Relaxed surfaces of Fe3B2O6 (Pnnm)

Miller indices refer to the conventional cell with roughly a = 4.6 Å, b = 5.5 Å, c = 8.6 Å. A slab's termination, or an adsorbate's site, needn't be the most stable one. Unless it was free, the lattice is the bulk crystal's, which may come from another functional.

A (011) slab with CO added as an adsorbate (16 B, 1 C, 24 Fe and 49 O atoms, net moment 0.3 μB), relaxed in r2SCAN with the first 44 atoms held:
90
Lattice="9.1683 0 0 4.5195 10.1319 0 0 0 22.0694" pbc="T T F"
O 3.611 0.967 6.048
O 8.195 0.968 6.048
O 5.093 4.532 5.97
O 9.677 4.532 5.97
O 3.195 6.032 6.046
O 7.779 6.032 6.046
O 6.244 9.601 5.965
O 10.829 9.601 5.965
B 2.292 0.685 6.258
B 6.876 0.685 6.258
Fe 4.526 2.712 6.273
Fe 9.11 2.712 6.273
B 4.514 5.747 6.258
B 9.098 5.747 6.258
Fe 6.836 7.782 6.277
Fe 11.42 7.782 6.277
O 1.493 1.578 6.975
O 6.077 1.578 6.975
O 5.308 6.638 6.976
O 9.892 6.638 6.976
Fe 6.682 4.951 7.35
Fe 11.267 4.951 7.35
Fe 4.656 10.015 7.349
Fe 9.24 10.015 7.349
O 3.509 3.399 7.917
O 8.094 3.399 7.917
O 7.849 8.448 7.911
O 12.433 8.448 7.912
B 4.255 4.286 8.69
B 8.839 4.286 8.69
B 7.095 9.341 8.679
B 11.679 9.341 8.679
Fe 2.234 2.157 8.931
Fe 6.818 2.157 8.931
O 5.602 4.135 8.869
O 10.187 4.135 8.869
Fe 4.563 7.231 8.926
Fe 9.147 7.231 8.926
O 5.748 9.186 8.86
O 10.332 9.186 8.86
O 3.258 0.334 9.096
O 7.842 0.334 9.096
O 3.567 5.411 9.115
O 8.151 5.411 9.115
O 0.919 1.715 10.414
O 5.502 1.706 10.423
O 10.455 6.791 10.444
O 5.852 6.826 10.497
Fe 2.269 4.958 10.633
Fe 6.845 4.967 10.625
Fe 9.059 10.004 10.64
O 3.469 2.991 10.67
O 8.05 2.986 10.677
O 7.894 8.081 10.699
O 12.482 8.073 10.709
Fe 4.503 10.011 10.664
B 4.815 2.83 10.854
B 9.398 2.835 10.854
B 6.548 7.947 10.931
B 11.134 7.912 10.882
O 5.56 3.714 11.626
O 10.146 3.717 11.628
O 10.371 8.795 11.649
O 5.829 8.847 11.713
Fe 2.385 2.148 12.187
Fe 6.95 2.163 12.208
Fe 4.416 7.242 12.234
Fe 8.97 7.233 12.217
O 3.756 0.471 12.52
O 7.608 5.471 12.531
O 8.332 0.494 12.562
O 3.032 5.541 12.559
B 4.547 1.337 13.274
B 9.117 1.399 13.279
Fe 4.552 4.372 13.293
Fe 9.158 4.389 13.297
B 6.818 6.363 13.261
B 11.402 6.422 13.289
Fe 11.361 9.455 13.304
O 5.862 1.047 13.504
O 1.266 1.148 13.47
O 5.5 6.092 13.503
O 10.083 6.133 13.498
O 7.395 7.566 13.534
Fe 6.848 9.494 13.535
O 3.978 2.557 13.566
O 8.511 2.6 13.582
O 11.967 7.636 13.596
C 7.259 9.732 15.414
O 7.436 9.822 16.539

A (011) slab with CO added as an adsorbate (16 B, 1 C, 24 Fe and 49 O atoms, net moment 0.9 μB), relaxed in r2SCAN with the first 44 atoms held:
90
Lattice="9.1683 0 0 4.5195 10.1319 0 0 0 22.0694" pbc="T T F"
O 3.611 0.967 6.048
O 8.195 0.968 6.048
O 5.093 4.532 5.97
O 9.677 4.532 5.97
O 3.195 6.032 6.046
O 7.779 6.032 6.046
O 6.244 9.601 5.965
O 10.829 9.601 5.965
B 2.292 0.685 6.258
B 6.876 0.685 6.258
Fe 4.526 2.712 6.273
Fe 9.11 2.712 6.273
B 4.514 5.747 6.258
B 9.098 5.747 6.258
Fe 6.836 7.782 6.277
Fe 11.42 7.782 6.277
O 1.493 1.578 6.975
O 6.077 1.578 6.975
O 5.308 6.638 6.976
O 9.892 6.638 6.976
Fe 6.682 4.951 7.35
Fe 11.267 4.951 7.35
Fe 4.656 10.015 7.349
Fe 9.24 10.015 7.349
O 3.509 3.399 7.917
O 8.094 3.399 7.917
O 7.849 8.448 7.911
O 12.433 8.448 7.912
B 4.255 4.286 8.69
B 8.839 4.286 8.69
B 7.095 9.341 8.679
B 11.679 9.341 8.679
Fe 2.234 2.157 8.931
Fe 6.818 2.157 8.931
O 5.602 4.135 8.869
O 10.187 4.135 8.869
Fe 4.563 7.231 8.926
Fe 9.147 7.231 8.926
O 5.748 9.186 8.86
O 10.332 9.186 8.86
O 3.258 0.334 9.096
O 7.842 0.334 9.096
O 3.567 5.411 9.115
O 8.151 5.411 9.115
O 0.89 1.71 10.388
O 5.476 1.704 10.378
O 5.898 6.767 10.423
O 10.485 6.768 10.397
Fe 2.288 4.934 10.64
Fe 4.5 10.006 10.634
Fe 9.089 9.997 10.639
O 3.454 3.001 10.7
O 8.062 3.032 10.669
Fe 6.903 4.933 10.671
O 7.925 8.06 10.653
O 12.507 8.057 10.664
B 6.58 7.895 10.844
B 11.158 7.89 10.846
B 4.8 2.818 10.859
B 9.403 2.832 10.861
O 5.568 3.676 11.645
O 10.173 3.708 11.631
O 5.825 8.791 11.599
O 10.398 8.771 11.613
Fe 8.993 7.147 12.186
Fe 4.47 7.208 12.199
Fe 7.014 2.231 12.281
O 8.403 0.365 12.534
O 3.777 0.476 12.511
Fe 2.378 2.354 12.475
O 7.663 5.506 12.504
O 3.087 5.567 12.511
B 6.865 6.365 13.246
B 4.595 1.314 13.253
B 9.169 1.268 13.271
Fe 4.594 4.369 13.325
B 11.471 6.467 13.259
Fe 6.816 9.427 13.275
Fe 11.393 9.423 13.272
O 5.908 1.015 13.451
O 8.574 2.485 13.495
O 5.547 6.077 13.492
O 10.154 6.22 13.451
O 7.4 7.603 13.54
O 1.306 0.981 13.552
O 4.05 2.529 13.615
Fe 9.681 4.199 13.57
O 12.085 7.652 13.582
C 1.733 3.796 14.875
O 2.452 3.71 15.777

A (011) slab with CO added as an adsorbate (16 B, 1 C, 24 Fe and 49 O atoms, net moment 1.5 μB), relaxed in r2SCAN with the first 44 atoms held:
90
Lattice="9.1683 0 0 4.5195 10.1319 0 0 0 22.0694" pbc="T T F"
O 3.611 0.967 6.048
O 8.195 0.968 6.048
O 5.093 4.532 5.97
O 9.677 4.532 5.97
O 3.195 6.032 6.046
O 7.779 6.032 6.046
O 6.244 9.601 5.965
O 10.829 9.601 5.965
B 2.292 0.685 6.258
B 6.876 0.685 6.258
Fe 4.526 2.712 6.273
Fe 9.11 2.712 6.273
B 4.514 5.747 6.258
B 9.098 5.747 6.258
Fe 6.836 7.782 6.277
Fe 11.42 7.782 6.277
O 1.493 1.578 6.975
O 6.077 1.578 6.975
O 5.308 6.638 6.976
O 9.892 6.638 6.976
Fe 6.682 4.951 7.35
Fe 11.267 4.951 7.35
Fe 4.656 10.015 7.349
Fe 9.24 10.015 7.349
O 3.509 3.399 7.917
O 8.094 3.399 7.917
O 7.849 8.448 7.911
O 12.433 8.448 7.912
B 4.255 4.286 8.69
B 8.839 4.286 8.69
B 7.095 9.341 8.679
B 11.679 9.341 8.679
Fe 2.234 2.157 8.931
Fe 6.818 2.157 8.931
O 5.602 4.135 8.869
O 10.187 4.135 8.869
Fe 4.563 7.231 8.926
Fe 9.147 7.231 8.926
O 5.748 9.186 8.86
O 10.332 9.186 8.86
O 3.258 0.334 9.096
O 7.842 0.334 9.096
O 3.567 5.411 9.115
O 8.151 5.411 9.115
O 0.859 1.741 10.328
O 5.443 1.655 10.331
O 5.875 6.743 10.41
O 10.489 6.708 10.401
O 3.479 3.058 10.489
Fe 2.356 4.818 10.622
O 12.478 8.08 10.633
Fe 4.527 10.03 10.632
O 8.025 2.997 10.678
Fe 6.866 4.898 10.67
O 7.878 8.069 10.676
Fe 9.064 9.986 10.686
B 4.762 2.775 10.799
B 9.401 2.853 10.836
B 11.15 7.834 10.853
B 6.534 7.865 10.87
O 10.086 3.841 11.524
O 10.38 8.7 11.643
O 5.523 3.574 11.664
O 5.756 8.725 11.656
O 3.36 5.456 12.06
Fe 4.335 7.104 12.184
Fe 8.959 7.126 12.181
Fe 7.056 2.243 12.266
O 7.575 5.526 12.438
O 3.849 0.375 12.638
O 8.522 0.395 12.594
Fe 4.459 4.344 13.208
B 6.78 6.345 13.248
Fe 11.449 9.434 13.186
B 4.645 1.256 13.311
Fe 6.835 9.412 13.262
O 5.995 1.03 13.392
B 9.239 1.292 13.373
Fe 9.798 4.185 13.443
O 8.67 2.541 13.525
O 10.103 6.222 13.5
O 7.36 7.57 13.549
O 5.495 6.037 13.576
O 12.029 7.693 13.799
O 1.305 0.966 13.879
O 4.158 2.442 13.854
B 11.322 6.567 13.988
Fe 2.303 2.612 14.247
C 2.132 4.364 14.623
O 2.712 5.514 14.847

A (011) slab (16 B, 24 Fe and 48 O atoms), relaxed in r2SCAN with the first 44 atoms held:
88
Lattice="9.1683 0 0 4.5195 10.1319 0 0 0 22.0694" pbc="T T F"
O 3.611 0.967 6.048
O 8.195 0.968 6.048
O 5.093 4.532 5.97
O 9.677 4.532 5.97
O 3.195 6.032 6.046
O 7.779 6.032 6.046
O 6.244 9.601 5.965
O 10.829 9.601 5.965
B 2.292 0.685 6.258
B 6.876 0.685 6.258
Fe 4.526 2.712 6.273
Fe 9.11 2.712 6.273
B 4.514 5.747 6.258
B 9.098 5.747 6.258
Fe 6.836 7.782 6.277
Fe 11.42 7.782 6.277
O 1.493 1.578 6.975
O 6.077 1.578 6.975
O 5.308 6.638 6.976
O 9.892 6.638 6.976
Fe 6.682 4.951 7.35
Fe 11.267 4.951 7.35
Fe 4.656 10.015 7.349
Fe 9.24 10.015 7.349
O 3.509 3.399 7.917
O 8.094 3.399 7.917
O 7.849 8.448 7.911
O 12.433 8.448 7.912
B 4.255 4.286 8.69
B 8.839 4.286 8.69
B 7.095 9.341 8.679
B 11.679 9.341 8.679
Fe 2.234 2.157 8.931
Fe 6.818 2.157 8.931
O 5.602 4.135 8.869
O 10.187 4.135 8.869
Fe 4.563 7.231 8.926
Fe 9.147 7.231 8.926
O 5.748 9.186 8.86
O 10.332 9.186 8.86
O 3.258 0.334 9.096
O 7.842 0.334 9.096
O 3.567 5.411 9.115
O 8.151 5.411 9.115
O 0.953 1.725 10.457
O 5.538 1.724 10.457
O 5.847 6.8 10.478
O 10.432 6.798 10.472
Fe 2.286 4.978 10.64
Fe 6.87 4.979 10.642
Fe 4.478 10.035 10.645
Fe 9.063 10.035 10.645
O 3.503 3.002 10.704
O 8.087 3.002 10.705
O 7.877 8.079 10.715
O 12.462 8.078 10.71
B 4.85 2.85 10.882
B 9.434 2.85 10.883
B 6.53 7.927 10.894
B 11.115 7.923 10.89
O 5.596 3.736 11.657
O 10.18 3.736 11.656
O 5.777 8.821 11.66
O 10.362 8.816 11.659
Fe 2.425 2.183 12.223
Fe 7.01 2.185 12.224
Fe 4.386 7.249 12.22
Fe 8.967 7.253 12.225
O 3.797 0.495 12.595
O 8.382 0.496 12.6
O 3.029 5.559 12.596
O 7.612 5.558 12.598
B 4.592 1.386 13.314
B 9.177 1.386 13.318
Fe 4.578 4.421 13.301
Fe 9.162 4.421 13.3
B 6.812 6.448 13.317
B 11.398 6.45 13.315
Fe 6.79 9.484 13.298
Fe 11.373 9.483 13.295
O 1.328 1.1 13.527
O 5.911 1.102 13.524
O 5.493 6.166 13.527
O 10.078 6.166 13.523
O 4.013 2.601 13.603
O 8.6 2.602 13.606
O 7.377 7.666 13.61
O 11.964 7.666 13.61

A (011) slab (16 B, 24 Fe and 48 O atoms), relaxed in HSE06+D4 with the first 44 atoms held:
88
Lattice="9.1683 0 0 4.5195 10.1319 0 0 0 22.0694" pbc="T T F"
O 3.611 0.967 6.048
O 8.195 0.968 6.048
O 5.093 4.532 5.97
O 9.677 4.532 5.97
O 3.195 6.032 6.046
O 7.779 6.032 6.046
O 6.244 9.601 5.965
O 10.829 9.601 5.965
B 2.292 0.685 6.258
B 6.876 0.685 6.258
Fe 4.526 2.712 6.273
Fe 9.11 2.712 6.273
B 4.514 5.747 6.258
B 9.098 5.747 6.258
Fe 6.836 7.782 6.277
Fe 11.42 7.782 6.277
O 1.493 1.578 6.975
O 6.077 1.578 6.975
O 5.308 6.638 6.976
O 9.892 6.638 6.976
Fe 6.682 4.951 7.35
Fe 11.267 4.951 7.35
Fe 4.656 10.015 7.349
Fe 9.24 10.015 7.349
O 3.509 3.399 7.917
O 8.094 3.399 7.917
O 7.849 8.448 7.911
O 12.433 8.448 7.912
B 4.255 4.286 8.69
B 8.839 4.286 8.69
B 7.095 9.341 8.679
B 11.679 9.341 8.679
Fe 2.234 2.157 8.931
Fe 6.818 2.157 8.931
O 5.602 4.135 8.869
O 10.187 4.135 8.869
Fe 4.563 7.231 8.926
Fe 9.147 7.231 8.926
O 5.748 9.186 8.86
O 10.332 9.186 8.86
O 3.258 0.334 9.096
O 7.842 0.334 9.096
O 3.567 5.411 9.115
O 8.151 5.411 9.115
O 0.949 1.734 10.46
O 5.533 1.734 10.46
O 5.849 6.806 10.472
O 10.433 6.806 10.472
Fe 2.275 4.98 10.627
Fe 6.859 4.98 10.627
Fe 4.485 10.037 10.63
Fe 9.069 10.037 10.63
O 3.503 3.011 10.68
O 8.087 3.011 10.68
O 7.873 8.09 10.685
O 12.457 8.09 10.685
B 4.842 2.858 10.868
B 9.427 2.858 10.868
B 6.534 7.933 10.874
B 11.118 7.933 10.874
O 5.585 3.741 11.644
O 10.169 3.741 11.644
O 5.784 8.82 11.642
O 10.368 8.82 11.642
Fe 2.411 2.18 12.197
Fe 6.995 2.18 12.197
Fe 4.393 7.245 12.194
Fe 8.977 7.245 12.194
O 3.777 0.505 12.567
O 8.361 0.505 12.567
O 3.042 5.571 12.57
O 7.626 5.571 12.57
B 4.57 1.389 13.293
B 9.154 1.389 13.293
Fe 4.578 4.425 13.285
Fe 9.162 4.425 13.285
B 6.827 6.455 13.293
B 11.411 6.455 13.293
Fe 6.774 9.49 13.286
Fe 11.358 9.49 13.286
O 1.296 1.099 13.517
O 5.88 1.099 13.517
O 5.516 6.164 13.514
O 10.101 6.164 13.515
O 3.991 2.598 13.589
O 8.575 2.598 13.589
O 7.393 7.667 13.59
O 11.977 7.667 13.59

A (011) slab with CO added as an adsorbate (16 B, 1 C, 24 Fe and 49 O atoms), relaxed in HSE06+D4 with the first 44 atoms held:
90
Lattice="9.1683 0 0 4.5195 10.1319 0 0 0 22.0694" pbc="T T F"
O 3.611 0.967 6.048
O 8.195 0.968 6.048
O 5.093 4.532 5.97
O 9.677 4.532 5.97
O 3.195 6.032 6.046
O 7.779 6.032 6.046
O 6.244 9.601 5.965
O 10.829 9.601 5.965
B 2.292 0.685 6.258
B 6.876 0.685 6.258
Fe 4.526 2.712 6.273
Fe 9.11 2.712 6.273
B 4.514 5.747 6.258
B 9.098 5.747 6.258
Fe 6.836 7.782 6.277
Fe 11.42 7.782 6.277
O 1.493 1.578 6.975
O 6.077 1.578 6.975
O 5.308 6.638 6.976
O 9.892 6.638 6.976
Fe 6.682 4.951 7.35
Fe 11.267 4.951 7.35
Fe 4.656 10.015 7.349
Fe 9.24 10.015 7.349
O 3.509 3.399 7.917
O 8.094 3.399 7.917
O 7.849 8.448 7.911
O 12.433 8.448 7.912
B 4.255 4.286 8.69
B 8.839 4.286 8.69
B 7.095 9.341 8.679
B 11.679 9.341 8.679
Fe 2.234 2.157 8.931
Fe 6.818 2.157 8.931
O 5.602 4.135 8.869
O 10.187 4.135 8.869
Fe 4.563 7.231 8.926
Fe 9.147 7.231 8.926
O 5.748 9.186 8.86
O 10.332 9.186 8.86
O 3.258 0.334 9.096
O 7.842 0.334 9.096
O 3.567 5.411 9.115
O 8.151 5.411 9.115
O 0.935 1.73 10.443
O 5.52 1.727 10.448
O 5.842 6.825 10.496
O 10.443 6.802 10.461
Fe 2.268 4.972 10.623
Fe 6.848 4.978 10.619
Fe 4.492 10.028 10.637
Fe 9.064 10.024 10.627
O 3.49 3.007 10.667
O 8.071 3.003 10.671
O 7.879 8.085 10.685
O 12.465 8.088 10.693
B 4.83 2.85 10.856
B 9.411 2.851 10.856
B 6.541 7.946 10.901
B 11.124 7.926 10.873
O 5.567 3.732 11.635
O 10.154 3.731 11.635
O 10.368 8.806 11.642
O 5.817 8.843 11.682
Fe 2.391 2.161 12.171
Fe 6.964 2.171 12.188
Fe 4.404 7.239 12.202
Fe 8.975 7.232 12.191
O 3.75 0.494 12.533
O 7.62 5.528 12.546
O 8.334 0.506 12.559
O 3.037 5.565 12.564
B 4.543 1.366 13.274
B 9.117 1.401 13.281
Fe 4.557 4.4 13.278
Fe 9.16 4.412 13.281
B 6.824 6.407 13.274
B 11.41 6.446 13.291
Fe 11.349 9.477 13.284
Fe 6.785 9.494 13.404
O 1.261 1.126 13.495
O 5.85 1.072 13.511
O 5.513 6.126 13.513
O 10.097 6.155 13.512
O 3.968 2.574 13.582
O 8.528 2.601 13.589
O 7.393 7.613 13.569
O 11.977 7.657 13.597
C 7.308 9.754 15.452
O 7.485 9.833 16.557
